Relaxed structures from a DFT study of these cases:
- a (111) superlattice of perovskite SrTiO3 and LaAlO3; 2 and 2 cation planes in turn, stress-free
- perovskite LaAlO3; stress-free

They can include metastable forms, forms that only their symmetry keeps from distorting, and reference structures, such as a clean host or a free molecule. Many lattices were held, and may come from another functional. Learned potentials proposed many of the starting structures, and made any amorphous part.

A crystal, started in the perovskite structure (4 Al, 4 La, 24 O, 4 Sr and 4 Ti atoms), relaxed in PBEsol with the lattice free:
40
Lattice="3.8386 -3.8384 0 3.8293 3.8292 7.6653 -3.8377 -3.8375 7.6736" pbc="T T T"
Ti 1.904 -2.001 1.804
O 1.883 -0.02 2.011
O 2.11 -2.033 3.785
Sr 0.02 -0.048 3.757
Ti -1.934 -2.001 5.641
O 0.048 -1.806 5.609
O 2.138 0.005 5.569
Ti 1.953 -1.952 5.69
Al 1.98 1.913 5.718
O 1.883 -3.858 5.848
O 5.614 -0.035 5.822
O 3.911 -2.066 5.884
Sr 0.021 -3.886 7.594
O -1.729 -2.033 7.622
O 1.832 -1.759 7.647
La 0.061 -0.005 7.635
La 3.866 -0.04 7.603
O 2.084 1.701 7.607
O 3.87 -1.829 9.343
O 0.049 -5.644 9.446
O 2.139 -3.833 9.406
O 5.866 -0.066 9.393
Ti -1.885 -1.952 9.526
Al 1.93 1.863 9.504
Al 1.981 -1.925 9.554
O 3.84 1.76 9.61
O 0.073 -2.065 9.721
O 1.776 -0.035 9.658
O 2.085 -2.137 11.444
O 5.658 -1.869 11.414
Sr 3.83 -0.075 11.404
La 0.028 -0.039 11.439
O 1.833 -5.597 11.484
La 0.061 -3.843 11.472
O 0.032 -1.828 13.179
O 2.028 -0.065 13.23
Al 1.931 -1.975 13.341
O 3.841 -2.078 13.447
Sr -0.009 -0.074 15.241
O 1.82 -1.869 15.251

A crystal, started in the perovskite structure (4 Al, 4 La, 24 O, 4 Sr and 4 Ti atoms), relaxed in r2SCAN+rVV10 with the lattice free:
40
Lattice="3.8392 -3.8391 0 3.8404 3.8404 7.679 -3.8389 -3.8388 7.6774" pbc="T T T"
Ti 1.905 -2.001 1.806
O 1.9 -0.019 1.985
O 2.084 -2.01 3.788
Sr 0.023 -0.045 3.762
Ti -1.934 -2.001 5.645
O 0.049 -1.825 5.636
O 2.116 0.013 5.605
Ti 1.958 -1.948 5.697
Al 1.989 1.922 5.729
O 1.9 -3.858 5.824
O 5.652 -0.027 5.801
O 3.92 -2.038 5.858
Sr 0.023 -3.883 7.601
O -1.755 -2.01 7.627
La 0.069 0.002 7.648
La 3.877 -0.029 7.617
O 2.061 1.743 7.618
O 1.867 -1.787 7.659
O 2.116 -3.826 9.444
O 3.879 -1.847 9.389
O 5.859 -0.059 9.431
O 0.049 -5.664 9.475
Ti -1.881 -1.948 9.536
Al 1.94 1.873 9.518
Al 1.989 -1.917 9.567
O 1.813 -0.027 9.639
O 3.848 1.788 9.6
O 0.081 -2.038 9.696
O 5.692 -1.884 11.426
Sr 3.843 -0.063 11.421
O 1.867 -5.626 11.497
La 0.07 -3.836 11.486
O 2.061 -2.096 11.457
La 0.038 -0.029 11.455
O 0.04 -1.847 13.228
O 2.02 -0.059 13.27
O 3.848 -2.051 13.439
Al 1.94 -1.966 13.357
O 1.853 -1.884 15.264
Sr 0.004 -0.063 15.26

A crystal, started in the perovskite structure (4 Al, 4 La, 24 O, 4 Sr and 4 Ti atoms), relaxed in LDA with the lattice free:
40
Lattice="3.8074 -3.8081 0.0002 3.7986 3.7988 7.5954 -3.8033 -3.8045 7.6006" pbc="T T T"
Ti 1.89 -1.982 1.79
O 1.896 -0.024 1.998
O 2.106 -2.02 3.748
Sr 0.022 -0.05 3.72
O 0.049 -1.822 5.54
O 2.088 0.006 5.519
Ti -1.916 -1.98 5.59
Ti 1.939 -1.933 5.638
Al 1.964 1.9 5.666
O 1.898 -3.83 5.798
O 3.881 -2.02 5.832
O 5.597 -0.034 5.765
Sr 0.024 -3.856 7.52
O -1.699 -2.018 7.548
La 3.839 -0.035 7.536
O 2.071 1.694 7.537
O 1.814 -1.75 7.577
La 0.06 -0.004 7.563
O 0.051 -5.629 9.34
O 2.091 -3.8 9.32
O 3.839 -1.841 9.255
O 5.796 -0.067 9.305
Ti -1.866 -1.931 9.438
Al 1.916 1.85 9.418
Al 1.966 -1.906 9.466
O 3.808 1.771 9.532
O 0.075 -2.018 9.632
O 1.792 -0.032 9.565
O 2.073 -2.112 11.338
O 5.604 -1.851 11.306
Sr 3.799 -0.069 11.302
La 0.033 -0.033 11.336
O 1.816 -5.556 11.377
La 0.062 -3.81 11.363
O 0.034 -1.839 13.055
O 1.991 -0.066 13.105
Al 1.919 -1.956 13.218
O 3.81 -2.035 13.333
O 1.799 -1.849 15.106
Sr -0.006 -0.067 15.102
